Relaxed surfaces of Ba2EuReO6 (Fm-3m)

Miller indices refer to the conventional cell with roughly a = 8.6 Å. A slab's termination, or an adsorbate's site, needn't be the most stable one. Unless it was free, the lattice is the bulk crystal's, which may come from another functional.

A (111) slab (4 Ba, 2 Eu, 12 O and 2 Re atoms, net moment 15.8 μB), relaxed in RPBE with the first 11 atoms held:
20
Lattice="6.1102 0 0 -3.0551 5.2915 0 0 0 24.5306" pbc="T T F"
Eu 0 3.528 6.754
O 3.055 0.095 8.015
O 1.61 2.598 8.015
O 4.501 2.598 8.015
Ba 0 0 8.218
Re 3.055 1.764 9.144
O 1.668 0.963 10.277
O 4.442 0.963 10.277
O 3.055 3.365 10.277
Ba 0 3.528 10.392
Eu 0 0 11.639
O 0 1.926 13.031
O -1.387 4.329 13.031
O 1.387 4.329 13.031
Ba 3.055 1.764 13.122
Re 0 3.528 14.263
Ba 0 0 15.223
O -1.374 2.734 15.195
O 1.374 2.734 15.195
O 0 5.114 15.195

A (111) slab with H added as an adsorbate (4 Ba, 2 Eu, 1 H, 12 O and 2 Re atoms, net moment 15 μB), relaxed in RPBE with the first 14 atoms held:
21
Lattice="6.1102 0 0 -3.0551 5.2915 0 0 0 24.5306" pbc="T T F"
Ba 0 0 6.854
O -1.374 2.735 6.87
O 1.374 2.735 6.87
O 0 5.114 6.87
Re 0 3.528 7.778
O 0 1.926 9.029
O -1.387 4.328 9.029
O 1.387 4.328 9.029
Ba 3.055 1.764 9.144
Eu 0 0 10.392
Ba 0 3.528 11.639
O 1.668 0.963 11.754
O 4.442 0.963 11.754
O 3.055 3.365 11.754
Re 3.055 1.763 12.925
Ba 3.048 5.285 13.912
O 3.008 0.089 13.982
O 1.582 2.558 13.984
O 4.445 2.567 14.011
Eu 0.132 3.603 15.37
H 2.025 4.696 16.282

A (111) slab (4 Ba, 2 Eu, 12 O and 2 Re atoms, net moment 12.1 μB), relaxed in RPBE with the first 14 atoms held:
20
Lattice="6.1102 0 0 -3.0551 5.2915 0 0 0 24.5306" pbc="T T F"
Ba 0 0 6.854
O -1.374 2.735 6.87
O 1.374 2.735 6.87
O 0 5.114 6.87
Re 0 3.528 7.778
O 0 1.926 9.029
O -1.387 4.328 9.029
O 1.387 4.328 9.029
Ba 3.055 1.764 9.144
Eu 0 0 10.392
Ba 0 3.528 11.639
O 1.668 0.963 11.754
O 4.442 0.963 11.754
O 3.055 3.365 11.754
Re 3.055 1.764 12.93
Ba 0 0 13.793
O 3.055 0.094 14.042
O 1.609 2.599 14.042
O 4.501 2.599 14.042
Eu 0 3.528 15.306
